Relaxed structures: In0.1875Ga0.8125Sb/In0.0625Al0.875Ga0.0625As0.0625Sb0.9375 on GaSb(001)

Each layer is strained to the substrate's lattice, and an alloy is one quasirandom cell.

Bulk In0.0625Al0.875Ga0.0625As0.0625Sb0.9375, strained in its (001) plane (14 Al, 1 As, 1 Ga, 1 In and 15 Sb atoms), relaxed in r2SCAN+rVV10:
32
Lattice="8.6394 0 0 0 8.6394 0 0 0 12.3834" pbc="T T T"
Al 0.011 0.017 0.8
Al 4.309 0.032 0.822
Ga 0.011 4.305 0.799
Al 4.31 4.287 0.82
Sb 6.505 4.297 2.347
Sb 2.143 0.032 2.372
Sb 6.497 0.023 2.355
Sb 2.137 4.286 2.364
Al 2.152 6.477 3.868
Al 6.49 6.478 3.868
Al 2.048 2.161 3.957
Al 6.59 2.162 3.955
As 0.01 2.159 5.4
Sb 4.308 2.162 5.383
Sb 0.002 6.479 5.426
Sb 4.32 6.478 5.413
Al 4.302 0.018 6.944
Al 0.016 0.117 6.857
Al 0.016 4.202 6.855
Al 4.303 4.302 6.944
Sb 6.501 0.101 8.412
Sb 6.5 4.22 8.408
Sb 2.135 0.016 8.489
Sb 2.137 4.303 8.484
Al 2.143 6.476 10.038
In 6.496 6.477 10.034
Al 2.159 2.163 10.061
Al 6.483 2.163 10.062
Sb 0.001 2.168 11.617
Sb 4.321 2.159 11.609
Sb 0.081 6.473 11.689
Sb 4.238 6.479 11.684

A superlattice of the two layers (21 Al, 2 As, 22 Ga, 5 In and 46 Sb atoms), relaxed in r2SCAN:
96
Lattice="8.6394 0 0 0 8.6394 0 0 0 37.3662" pbc="T T T"
In 8.635 0.094 0.738
Ga 8.636 4.236 0.742
Ga 4.323 0.004 0.769
Ga 4.323 4.314 0.775
Sb 2.17 4.295 2.303
Sb 6.47 4.296 2.31
Sb 2.253 0.012 2.378
Sb 6.386 0.011 2.386
Ga 2.221 2.173 3.894
Ga 6.42 2.173 3.898
Ga 2.193 6.456 3.857
Ga 6.447 6.456 3.863
Sb 0.002 2.157 5.319
Sb 0.002 6.477 5.318
Sb 4.32 2.169 5.52
Sb 4.319 6.465 5.474
Ga 4.32 4.327 7.046
In 0.001 4.317 7.058
In 0.001 8.637 7.059
Ga 4.32 8.627 7.054
Sb 2.266 4.321 8.682
Sb 6.374 4.321 8.681
Sb 2.251 8.635 8.705
Sb 6.389 8.635 8.704
Ga 2.218 2.174 10.225
Ga 6.423 2.174 10.225
Ga 2.217 6.464 10.228
Ga 6.424 6.464 10.228
Sb 0.001 2.241 11.681
Sb 0.001 6.396 11.679
Sb 4.32 2.157 11.841
Sb 4.32 6.481 11.84
Ga 0.001 4.322 13.315
In 0.001 8.635 13.329
Ga 4.32 4.32 13.369
Ga 4.32 8.638 13.384
Sb 2.152 4.324 14.89
Sb 6.488 4.324 14.887
Sb 2.235 8.633 14.988
Sb 6.406 8.633 14.985
Ga 2.17 2.186 16.461
Ga 6.47 2.186 16.457
Ga 2.183 6.451 16.485
Ga 6.457 6.451 16.479
Sb 4.322 2.185 18.008
Sb 8.638 2.171 17.985
Sb 8.636 6.467 17.989
Sb 4.323 6.454 18.062
Al 8.635 -0.001 19.527
Ga 8.636 4.32 19.532
Al 4.324 0.027 19.568
Al 4.324 4.292 19.614
Sb 2.138 0.018 21.1
Sb 6.502 0.025 21.117
Sb 2.122 4.302 21.113
Sb 6.519 4.295 21.129
Al 2.147 6.482 22.63
Al 6.493 6.482 22.638
Al 2.042 2.157 22.692
Al 6.596 2.158 22.728
Sb 4.3 2.162 24.138
As 0.019 2.158 24.166
Sb 0.003 6.483 24.197
Sb 4.317 6.48 24.178
Al 0.018 0.119 25.628
Al 0.019 4.202 25.627
Al 4.298 0.021 25.71
Al 4.299 4.301 25.71
Sb 6.5 0.103 27.18
Sb 6.498 4.22 27.182
Sb 2.134 0.017 27.262
Sb 2.138 4.304 27.263
Al 2.156 2.16 28.839
Al 6.485 2.16 28.839
Al 2.14 6.481 28.82
In 6.497 6.482 28.814
Sb 4.32 2.147 30.385
Sb 0.002 2.166 30.404
Sb 0.082 6.479 30.481
Sb 4.236 6.493 30.467
Al 0.014 0.021 31.989
Al 4.305 0.036 32.012
Ga 0.015 4.305 31.976
Al 4.307 4.286 31.959
Sb 6.498 0.03 33.549
Sb 2.158 4.28 33.529
Sb 6.483 4.298 33.496
Sb 2.141 0.046 33.582
Al 2.168 6.461 35.042
Al 6.472 6.462 35.035
Al 6.583 2.19 35.134
Al 2.054 2.189 35.172
Sb 4.328 2.165 36.608
As 8.629 2.263 36.566
Sb 8.638 6.391 36.557
Sb 4.322 6.475 36.608
